Relaxed structures: Pm-3m KZnF3(100) on Amm2 BaTiO3(100)

1 cell of KZnF3(100) on 1 of BaTiO3(100), with [001] along [011]; the film is strained by −0.4% and −0.7% in the plane and +0.6% along its normal. The learned potential PET-MAD placed the film on the substrate, for up to three pairs of terminations. DFT then relaxed up to 6 Å on each side of the interface, with the rest of the substrate held and the rest of the film rigid, and the same atoms of each slab alone.

The interface (5 Ba, 15 F, 5 K, 15 O, 5 Ti and 5 Zn atoms), relaxed in r2SCAN+rVV10:
50
Lattice="4.0134 0 0 0.0106 4.0134 0 0 0 51.2" pbc="T T F"
O 2.101 0.146 6.567
O 0.157 2.097 6.566
Ti 1.956 1.95 6.687
Ba 0.008 0.006 8.484
O 2.075 2.068 8.566
O 2.066 0.1 10.553
Ti 1.951 1.947 10.569
O 0.108 2.064 10.553
Ba 0.005 0.005 12.534
O 2.067 2.062 12.534
O 2.055 0.081 14.519
Ti 1.97 1.965 14.519
O 0.087 2.055 14.519
Ba 0.005 0.005 16.505
O 2.067 2.062 16.505
O 2.055 0.081 18.491
Ti 1.97 1.965 18.491
O 0.087 2.055 18.491
Ba 0.005 0.006 20.466
O 2.067 2.062 20.47
O 2.055 0.082 22.469
Ti 1.97 1.967 22.47
O 0.087 2.055 22.469
Ba 0.014 0.015 24.424
O 2.066 2.062 24.404
Zn 2.045 2.042 26.384
F 2.038 0.037 26.518
F 0.041 2.038 26.518
F 2.047 2.044 28.445
K 0.033 0.039 28.513
F 2.041 0.039 30.48
F 0.04 2.045 30.479
Zn 2.046 2.045 30.465
K 0.036 0.039 32.489
F 2.048 2.046 32.489
F 2.042 0.039 34.519
F 0.041 2.046 34.519
Zn 2.048 2.046 34.519
K 0.036 0.039 36.548
F 2.048 2.046 36.548
F 2.042 0.039 38.578
F 0.041 2.046 38.578
Zn 2.048 2.046 38.578
K 0.034 0.035 40.568
F 2.047 2.044 40.601
F 2.039 0.039 42.597
F 0.038 2.043 42.597
Zn 2.044 2.045 42.639
K 0.032 0.037 44.48
F 2.043 2.044 44.639

The strained slab of Pm-3m KZnF3(100) alone (15 F, 5 K and 5 Zn atoms), relaxed in r2SCAN+rVV10:
25
Lattice="4.0134 0 0 0.0106 4.0134 0 0 0 32" pbc="T T F"
F 2.039 0.043 6.87
F 0.037 2.049 6.871
Zn 2.044 2.049 6.955
K 0.034 0.042 8.875
F 2.045 2.049 8.939
F 2.041 0.042 10.949
F 0.04 2.048 10.949
Zn 2.047 2.048 10.963
K 0.037 0.041 12.977
F 2.049 2.048 12.977
F 2.043 0.041 15.007
F 0.042 2.048 15.007
Zn 2.049 2.048 15.007
K 0.037 0.041 17.037
F 2.049 2.048 17.037
F 2.043 0.041 19.066
F 0.042 2.048 19.066
Zn 2.049 2.048 19.066
K 0.035 0.037 21.056
F 2.048 2.046 21.09
F 2.04 0.041 23.086
F 0.04 2.045 23.086
Zn 2.045 2.047 23.127
K 0.034 0.039 24.968
F 2.044 2.046 25.128

The interface (5 Ba, 15 F, 5 K, 15 O, 5 Ti and 5 Zn atoms), relaxed in r2SCAN+rVV10:
50
Lattice="4.0134 0 0 0.0106 4.0134 0 0 0 51.2" pbc="T T F"
O 2.067 2.065 6.562
Ba 0.015 4.011 6.61
O 2.048 0.068 8.469
O 0.071 2.046 8.469
Ti 1.984 1.973 8.454
Ba 0.006 0.003 10.506
O 2.067 2.062 10.497
O 2.055 0.081 12.467
Ti 1.97 1.965 12.467
O 0.087 2.055 12.467
Ba 0.005 0.005 14.453
O 2.067 2.062 14.453
O 2.055 0.081 16.439
Ti 1.97 1.965 16.439
O 0.087 2.055 16.439
Ba 0.005 0.005 18.425
O 2.067 2.062 18.425
O 2.059 0.093 20.407
Ti 1.956 1.953 20.4
O 0.1 2.058 20.407
Ba 0.002 0.001 22.433
O 2.075 2.07 22.395
Ti 1.948 1.943 24.318
O 2.075 0.121 24.378
O 0.126 2.075 24.378
K 0.04 0.04 26.401
F 2.103 2.097 26.36
F 2.068 0.065 28.402
F 0.071 2.068 28.402
Zn 2.077 2.071 28.396
K 0.067 0.066 30.42
F 2.08 2.073 30.416
F 2.075 0.067 32.436
F 0.073 2.074 32.436
Zn 2.08 2.074 32.436
K 0.068 0.067 34.466
F 2.08 2.074 34.466
F 2.075 0.067 36.495
F 0.073 2.074 36.495
Zn 2.08 2.074 36.495
K 0.068 0.067 38.525
F 2.08 2.074 38.525
F 2.071 0.068 40.546
F 0.07 2.074 40.548
Zn 2.077 2.075 40.542
K 0.064 0.067 42.629
F 2.077 2.073 42.565
F 2.068 0.07 44.628
F 0.065 2.074 44.624
Zn 2.072 2.076 44.556

The strained slab of Pm-3m KZnF3(100) alone (15 F, 5 K and 5 Zn atoms), relaxed in r2SCAN+rVV10:
25
Lattice="4.0134 0 0 0.0106 4.0134 0 0 0 32" pbc="T T F"
F 2.078 2.075 6.873
K 0.066 0.067 7.034
F 2.073 0.069 8.916
F 0.072 2.073 8.916
Zn 2.078 2.076 8.873
K 0.07 0.068 10.944
F 2.081 2.075 10.911
F 2.077 0.07 12.935
F 0.076 2.076 12.935
Zn 2.082 2.076 12.935
K 0.07 0.07 14.964
F 2.082 2.076 14.964
F 2.077 0.07 16.994
F 0.076 2.076 16.994
Zn 2.082 2.076 16.994
K 0.07 0.07 19.024
F 2.082 2.076 19.024
F 2.073 0.071 21.045
F 0.072 2.076 21.047
Zn 2.079 2.078 21.041
K 0.066 0.069 23.128
F 2.079 2.076 23.063
F 2.07 0.072 25.127
F 0.068 2.076 25.123
Zn 2.075 2.079 25.055

The interface (5 Ba, 15 F, 5 K, 15 O, 5 Ti and 5 Zn atoms), relaxed in r2SCAN+rVV10:
50
Lattice="4.0134 0 0 0.0106 4.0134 0 0 0 51.2" pbc="T T F"
O 2.067 2.065 6.508
Ba 0.015 4.011 6.555
O 2.048 0.068 8.414
O 0.071 2.046 8.414
Ti 1.984 1.973 8.4
O 2.067 2.062 10.443
Ba 0.006 0.003 10.451
O 2.055 0.081 12.413
Ti 1.97 1.965 12.413
O 0.087 2.055 12.413
Ba 0.005 0.005 14.398
O 2.067 2.062 14.398
O 2.055 0.081 16.384
Ti 1.97 1.965 16.384
O 0.087 2.055 16.384
Ba 0.005 0.005 18.37
O 2.067 2.062 18.37
O 2.06 0.095 20.347
Ti 1.961 1.949 20.344
O 0.098 2.058 20.358
O 2.062 2.077 22.34
Ba 0.032 4.004 22.396
O 2.044 0.145 24.221
Ti 2.035 1.894 24.248
O 0.05 2.109 24.406
F 2.054 2.199 26.29
Zn 0.045 2.312 26.468
F 0.042 0.269 26.71
K 2.048 0.276 28.514
F 0.047 2.278 28.492
F 0.041 0.271 30.527
Zn 0.047 2.278 30.514
F 2.054 2.277 30.509
K 2.049 0.271 32.534
F 0.047 2.277 32.534
F 0.042 0.271 34.564
Zn 0.047 2.277 34.564
F 2.054 2.277 34.564
K 2.049 0.271 36.594
F 0.047 2.277 36.594
F 0.042 0.271 38.624
Zn 0.047 2.277 38.624
F 2.054 2.277 38.624
K 2.047 0.267 40.613
F 0.047 2.276 40.647
F 0.039 0.271 42.643
F 2.052 2.274 42.643
Zn 0.044 2.277 42.684
K 2.046 0.268 44.525
F 0.043 2.276 44.685
